Relaxed structures: P-6m2 NbN(10-10) on Imma MgB7(010)

12 cells of NbN(10-10) on 2 of MgB7(010), with [1-21-3] along [001]; the film is strained by −1.0% and −4.2% in the plane and +1.5% along its normal. The learned potential PET-MAD placed the film on the substrate, for up to three pairs of terminations. DFT then relaxed up to 6 Å on each side of the interface, with the rest of the substrate held and the rest of the film rigid, and the same atoms of each slab alone.

The interface (224 B, 32 Mg, 60 N and 60 Nb atoms), relaxed in r2SCAN+rVV10:
376
Lattice="0 8.0925 0 -11.909 0 0 0 0 48" pbc="T T F"
Mg -7.411 1.989 7.389
Mg -1.456 1.989 7.389
Mg -5.974 5.217 7.861
Mg -0.02 5.217 7.861
B -5.965 7.854 8.303
B -0.011 7.854 8.303
B -8.909 4.261 8.373
B -2.955 4.261 8.373
B -11.88 3.065 8.616
B -5.925 3.065 8.616
B -8.952 0.984 8.761
B -2.997 0.984 8.761
B -11.883 1.389 9.062
B -5.928 1.389 9.062
B -8.94 2.672 9.064
B -2.985 2.672 9.064
B -7.411 0.346 9.158
B -1.456 0.346 9.158
B -10.451 0.353 9.154
B -4.497 0.353 9.154
B -10.388 3.699 9.159
B -7.455 3.698 9.189
B -4.434 3.699 9.159
B -1.501 3.698 9.189
B -9.858 5.392 9.351
B -7.998 5.39 9.362
B -3.904 5.392 9.351
B -2.043 5.39 9.362
B -10.96 6.776 9.376
B -6.895 6.773 9.382
B -5.006 6.776 9.376
B -0.94 6.773 9.382
B -10.977 1.325 10.646
B -5.022 1.325 10.646
B -6.882 1.327 10.658
B -0.928 1.327 10.658
B -9.859 2.719 10.659
B -7.999 2.719 10.677
B -3.904 2.719 10.659
B -2.045 2.719 10.677
B -10.394 4.409 10.821
B -7.463 4.406 10.836
B -4.439 4.409 10.821
B -1.508 4.406 10.836
B -10.438 7.732 10.822
B -7.427 7.734 10.828
B -4.483 7.732 10.822
B -1.473 7.734 10.828
B -8.93 5.47 10.873
B -2.976 5.47 10.873
B -5.954 6.676 10.888
B 0.001 6.676 10.888
B -11.907 4.97 11.507
B -5.953 4.97 11.507
B -8.931 7.168 11.512
B -2.977 7.168 11.512
B -11.908 0.204 11.724
B -5.953 0.204 11.724
B -8.932 3.841 11.725
B -2.978 3.841 11.725
Mg -8.932 1.097 12.59
Mg -2.977 1.097 12.59
Mg -5.955 2.95 12.59
Mg 0 2.95 12.59
Mg -10.42 6.069 12.59
Mg -7.443 6.069 12.59
Mg -4.466 6.069 12.59
Mg -1.489 6.069 12.59
B -5.955 0.198 13.461
B 0 0.198 13.461
B -8.932 3.848 13.461
B -2.977 3.848 13.461
B -5.955 4.98 13.718
B 0 4.98 13.718
B -8.932 7.159 13.718
B -2.977 7.159 13.718
B -8.932 5.473 14.333
B -2.977 5.473 14.333
B -5.955 6.666 14.333
B 0 6.666 14.333
B -10.403 4.408 14.379
B -7.461 4.408 14.379
B -4.448 4.408 14.379
B -1.506 4.408 14.379
B -10.438 7.731 14.379
B -7.426 7.731 14.379
B -4.483 7.731 14.379
B -1.471 7.731 14.379
B -10.982 1.322 14.528
B -6.881 1.322 14.528
B -5.027 1.322 14.528
B -0.927 1.322 14.528
B -9.859 2.724 14.528
B -8.005 2.724 14.528
B -3.904 2.724 14.528
B -2.05 2.724 14.528
B -9.859 5.368 15.86
B -8.005 5.368 15.86
B -3.904 5.368 15.86
B -2.05 5.368 15.86
B -10.982 6.771 15.86
B -6.881 6.771 15.86
B -5.027 6.771 15.86
B -0.927 6.771 15.86
B -10.438 0.361 16.008
B -7.426 0.361 16.008
B -4.483 0.361 16.008
B -1.471 0.361 16.008
B -10.403 3.685 16.008
B -7.461 3.685 16.008
B -4.448 3.685 16.008
B -1.506 3.685 16.008
B -5.955 1.427 16.055
B 0 1.427 16.055
B -8.932 2.619 16.055
B -2.977 2.619 16.055
B -8.932 0.934 16.67
B -2.977 0.934 16.67
B -5.955 3.113 16.67
B 0 3.113 16.67
B -8.932 4.244 16.927
B -2.977 4.244 16.927
B -5.955 7.894 16.927
B 0 7.894 16.927
Mg -10.42 2.023 17.798
Mg -7.443 2.023 17.798
Mg -4.466 2.023 17.798
Mg -1.489 2.023 17.798
Mg -5.955 5.143 17.798
Mg 0 5.143 17.798
Mg -8.932 6.996 17.798
Mg -2.977 6.996 17.798
B -8.932 4.244 18.669
B -2.977 4.244 18.669
B -5.955 7.894 18.669
B 0 7.894 18.669
B -8.932 0.934 18.926
B -2.977 0.934 18.926
B -5.955 3.113 18.926
B 0 3.113 18.926
B -5.955 1.427 19.541
B 0 1.427 19.541
B -8.932 2.619 19.541
B -2.977 2.619 19.541
B -10.438 0.361 19.587
B -7.426 0.361 19.587
B -4.484 0.361 19.587
B -1.471 0.361 19.587
B -10.403 3.685 19.587
B -7.461 3.685 19.587
B -4.448 3.685 19.587
B -1.506 3.685 19.587
B -9.859 5.368 19.736
B -8.005 5.368 19.736
B -3.904 5.368 19.736
B -2.05 5.368 19.736
B -10.982 6.771 19.736
B -6.881 6.771 19.736
B -5.027 6.771 19.736
B -0.927 6.771 19.736
B -10.982 1.322 21.068
B -6.881 1.322 21.068
B -5.027 1.322 21.068
B -0.927 1.322 21.068
B -9.859 2.724 21.068
B -8.005 2.724 21.068
B -3.904 2.724 21.068
B -2.05 2.724 21.068
B -10.403 4.408 21.216
B -7.461 4.408 21.216
B -4.448 4.408 21.216
B -1.506 4.408 21.216
B -10.438 7.731 21.216
B -7.426 7.731 21.216
B -4.483 7.731 21.216
B -1.471 7.731 21.216
B -8.932 5.473 21.263
B -2.977 5.473 21.263
B -5.955 6.666 21.263
B 0 6.666 21.263
B -5.955 4.98 21.878
B 0 4.98 21.878
B -8.932 7.159 21.878
B -2.977 7.159 21.878
B -5.955 0.198 22.135
B 0 0.198 22.135
B -8.932 3.848 22.135
B -2.977 3.848 22.135
Mg -8.932 1.097 23.006
Mg -2.977 1.097 23.006
Mg -5.955 2.95 23.006
Mg 0 2.95 23.006
Mg -10.42 6.069 23.006
Mg -7.443 6.069 23.006
Mg -4.466 6.069 23.006
Mg -1.489 6.069 23.006
B -8.944 3.833 23.849
B -5.949 0.189 23.871
B -0.003 0.204 23.925
B -2.977 3.826 23.89
B -5.955 4.968 24.106
B -0.014 4.981 24.139
B -8.936 7.158 24.134
B -2.965 7.149 24.162
B -10.406 4.419 24.74
B -8.935 5.458 24.716
B -5.952 6.643 24.742
B -7.47 4.41 24.763
B -4.454 4.408 24.79
B -1.522 4.411 24.834
B -2.98 5.449 24.772
B 0 6.656 24.803
B -10.44 7.714 24.837
B -7.414 7.698 24.791
B -4.487 7.7 24.778
B -6.883 1.296 24.931
B -5.027 1.3 24.933
B -9.886 2.721 24.908
B -8 2.719 24.901
B -3.918 2.719 24.948
B -1.453 7.706 24.866
B -10.991 1.307 24.999
B -0.922 1.307 25.036
B -2.043 2.721 24.996
B -8.005 5.327 26.241
B -9.859 5.353 26.23
B -10.427 3.723 26.326
B -3.928 5.344 26.296
B -2.057 5.339 26.307
B -10.969 6.73 26.336
B -6.861 6.733 26.272
B -5.038 6.731 26.276
B -0.906 6.724 26.349
B -7.379 0.329 26.421
B -4.51 0.316 26.383
B -8.895 2.642 26.395
B -7.502 3.672 26.39
B -4.477 3.686 26.405
B -10.454 0.336 26.484
B -1.408 0.335 26.533
B -6.001 1.35 26.471
B -2.976 2.64 26.483
B -1.571 3.681 26.501
B -0.007 1.369 26.598
B -6.024 3.03 26.739
B -8.889 0.992 26.78
B -2.948 0.987 26.793
B -0.058 3.075 26.799
B -8.986 4.173 27.288
B -5.913 7.877 27.358
B -3.128 4.125 27.495
B -11.81 7.887 27.553
Mg -8.777 6.911 27.746
Mg -2.934 6.974 27.704
Mg -4.545 1.983 27.958
Mg -10.331 2.307 27.975
N -3.458 3.915 29.069
N -11.573 7.936 29.137
N -11.498 3.849 29.483
N -9.5 5.995 29.498
N -1.622 5.97 29.459
N -7.647 7.913 29.535
N -3.531 7.944 29.481
N -5.521 1.907 29.629
N -1.565 1.87 29.612
N -7.447 3.892 29.636
N -5.537 5.884 29.564
N -9.52 1.857 29.651
Nb -11.516 5.891 30.143
Nb -5.579 7.927 30.073
Nb -9.476 3.935 30.171
Nb -5.529 3.911 30.218
Nb -1.573 3.911 30.16
Nb -1.565 7.95 30.247
Nb -11.545 1.896 30.339
Nb -7.519 1.884 30.271
Nb -7.504 5.915 30.287
Nb -3.573 5.942 30.279
Nb -9.543 7.956 30.295
Nb -3.505 1.857 30.354
N -0.579 4.927 31.93
N -10.52 6.939 31.943
N -8.517 0.873 31.991
N -4.54 0.866 31.987
N -0.578 0.858 31.987
N -10.509 2.906 31.987
N -6.534 2.879 31.997
N -2.564 2.912 31.973
N -8.519 4.921 31.973
N -4.54 4.908 31.963
N -6.541 6.934 31.969
N -2.568 6.935 31.975
Nb -6.526 0.862 32.841
Nb -8.521 2.897 32.849
Nb -10.508 4.923 32.822
Nb -2.558 4.916 32.836
Nb -4.556 6.938 32.838
Nb -0.579 6.932 32.834
Nb -10.505 0.872 32.866
Nb -2.565 0.868 32.864
Nb -4.55 2.89 32.859
Nb -0.584 2.904 32.853
Nb -6.533 4.916 32.854
Nb -8.521 6.938 32.854
N -9.511 1.881 34.566
N -5.542 1.881 34.566
N -1.572 1.881 34.566
N -11.496 3.905 34.566
N -7.526 3.905 34.566
N -3.557 3.905 34.566
N -9.511 5.928 34.566
N -5.542 5.928 34.566
N -1.572 5.928 34.566
N -11.496 7.951 34.566
N -7.526 7.951 34.566
N -3.557 7.951 34.566
Nb -11.498 1.883 35.445
Nb -7.529 1.883 35.445
Nb -3.559 1.883 35.445
Nb -9.514 3.906 35.445
Nb -5.544 3.906 35.445
Nb -1.574 3.906 35.445
Nb -11.498 5.929 35.445
Nb -7.529 5.929 35.445
Nb -3.559 5.929 35.445
Nb -9.514 7.952 35.445
Nb -5.544 7.952 35.445
Nb -1.574 7.952 35.445
N -8.523 0.873 37.161
N -4.554 0.873 37.161
N -0.584 0.873 37.161
N -10.508 2.896 37.161
N -6.539 2.896 37.161
N -2.569 2.896 37.161
N -8.523 4.919 37.161
N -4.554 4.919 37.161
N -0.584 4.919 37.161
N -10.508 6.942 37.161
N -6.539 6.942 37.161
N -2.569 6.942 37.161
Nb -10.508 0.873 38.044
Nb -6.538 0.873 38.044
Nb -2.569 0.873 38.044
Nb -8.523 2.896 38.044
Nb -4.554 2.896 38.044
Nb -0.584 2.896 38.044
Nb -10.508 4.919 38.044
Nb -6.538 4.919 38.044
Nb -2.569 4.919 38.044
Nb -8.523 6.942 38.044
Nb -4.554 6.942 38.044
Nb -0.584 6.942 38.044
N -9.515 1.884 39.729
N -5.545 1.884 39.729
N -1.576 1.884 39.729
N -11.5 3.907 39.729
N -7.53 3.907 39.729
N -3.56 3.907 39.729
N -9.515 5.931 39.729
N -5.545 5.931 39.729
N -1.576 5.931 39.729
N -11.5 7.954 39.729
N -7.53 7.954 39.729
N -3.56 7.954 39.729
Nb -11.498 1.889 40.635
Nb -7.528 1.889 40.635
Nb -3.558 1.889 40.635
Nb -9.513 3.912 40.635
Nb -5.543 3.912 40.635
Nb -1.573 3.912 40.635
Nb -11.498 5.935 40.635
Nb -7.528 5.935 40.635
Nb -3.558 5.935 40.635
Nb -9.513 7.958 40.635
Nb -5.543 7.958 40.635
Nb -1.573 7.958 40.635

The strained slab of P-6m2 NbN(10-10) alone (60 N and 60 Nb atoms), relaxed in r2SCAN+rVV10:
120
Lattice="0 8.0925 0 -11.909 0 0 0 0 25.6" pbc="T T F"
N -9.536 1.889 7.272
N -5.566 1.889 7.272
N -1.596 1.889 7.272
N -11.52 3.913 7.272
N -7.551 3.913 7.272
N -3.581 3.913 7.272
N -9.536 5.936 7.272
N -5.566 5.936 7.272
N -1.596 5.936 7.272
N -11.52 7.959 7.272
N -7.551 7.959 7.272
N -3.581 7.959 7.272
Nb -11.52 1.891 7.909
Nb -7.551 1.891 7.909
Nb -3.581 1.891 7.909
Nb -9.536 3.914 7.909
Nb -5.566 3.914 7.909
Nb -1.596 3.914 7.909
Nb -11.52 5.938 7.909
Nb -7.551 5.938 7.909
Nb -3.581 5.938 7.909
Nb -9.536 7.961 7.909
Nb -5.566 7.961 7.909
Nb -1.596 7.961 7.909
N -8.543 0.881 9.672
N -4.573 0.881 9.672
N -0.603 0.881 9.672
N -10.527 2.904 9.672
N -6.558 2.904 9.672
N -2.588 2.904 9.672
N -8.543 4.927 9.672
N -4.573 4.927 9.672
N -0.603 4.927 9.672
N -10.527 6.95 9.672
N -6.558 6.95 9.672
N -2.588 6.95 9.672
Nb -10.527 0.88 10.541
Nb -6.557 0.88 10.541
Nb -2.588 0.88 10.541
Nb -8.542 2.903 10.541
Nb -4.572 2.903 10.541
Nb -0.603 2.903 10.541
Nb -10.527 4.926 10.541
Nb -6.557 4.926 10.541
Nb -2.588 4.926 10.541
Nb -8.542 6.949 10.541
Nb -4.572 6.949 10.541
Nb -0.603 6.949 10.541
N -9.536 1.893 12.259
N -5.566 1.893 12.259
N -1.596 1.893 12.259
N -11.521 3.916 12.259
N -7.551 3.916 12.259
N -3.581 3.916 12.259
N -9.536 5.939 12.259
N -5.566 5.939 12.259
N -1.596 5.939 12.259
N -11.521 7.962 12.259
N -7.551 7.962 12.259
N -3.581 7.962 12.259
Nb -11.523 1.894 13.137
Nb -7.553 1.894 13.137
Nb -3.584 1.894 13.137
Nb -9.538 3.917 13.137
Nb -5.568 3.917 13.137
Nb -1.599 3.917 13.137
Nb -11.523 5.94 13.137
Nb -7.553 5.94 13.137
Nb -3.584 5.94 13.137
Nb -9.538 7.963 13.137
Nb -5.568 7.963 13.137
Nb -1.599 7.963 13.137
N -8.548 0.884 14.854
N -4.578 0.884 14.854
N -0.609 0.884 14.854
N -10.533 2.907 14.854
N -6.563 2.907 14.854
N -2.593 2.907 14.854
N -8.548 4.93 14.854
N -4.578 4.93 14.854
N -0.609 4.93 14.854
N -10.533 6.953 14.854
N -6.563 6.953 14.854
N -2.593 6.953 14.854
Nb -10.533 0.884 15.737
Nb -6.563 0.884 15.737
Nb -2.593 0.884 15.737
Nb -8.548 2.907 15.737
Nb -4.578 2.907 15.737
Nb -0.608 2.907 15.737
Nb -10.533 4.93 15.737
Nb -6.563 4.93 15.737
Nb -2.593 4.93 15.737
Nb -8.548 6.953 15.737
Nb -4.578 6.953 15.737
Nb -0.608 6.953 15.737
N -9.539 1.895 17.422
N -5.57 1.895 17.422
N -1.6 1.895 17.422
N -11.524 3.918 17.422
N -7.555 3.918 17.422
N -3.585 3.918 17.422
N -9.539 5.942 17.422
N -5.57 5.942 17.422
N -1.6 5.942 17.422
N -11.524 7.965 17.422
N -7.555 7.965 17.422
N -3.585 7.965 17.422
Nb -11.522 1.9 18.328
Nb -7.552 1.9 18.328
Nb -3.583 1.9 18.328
Nb -9.537 3.923 18.328
Nb -5.568 3.923 18.328
Nb -1.598 3.923 18.328
Nb -11.522 5.946 18.328
Nb -7.552 5.946 18.328
Nb -3.583 5.946 18.328
Nb -9.537 7.97 18.328
Nb -5.568 7.97 18.328
Nb -1.598 7.97 18.328
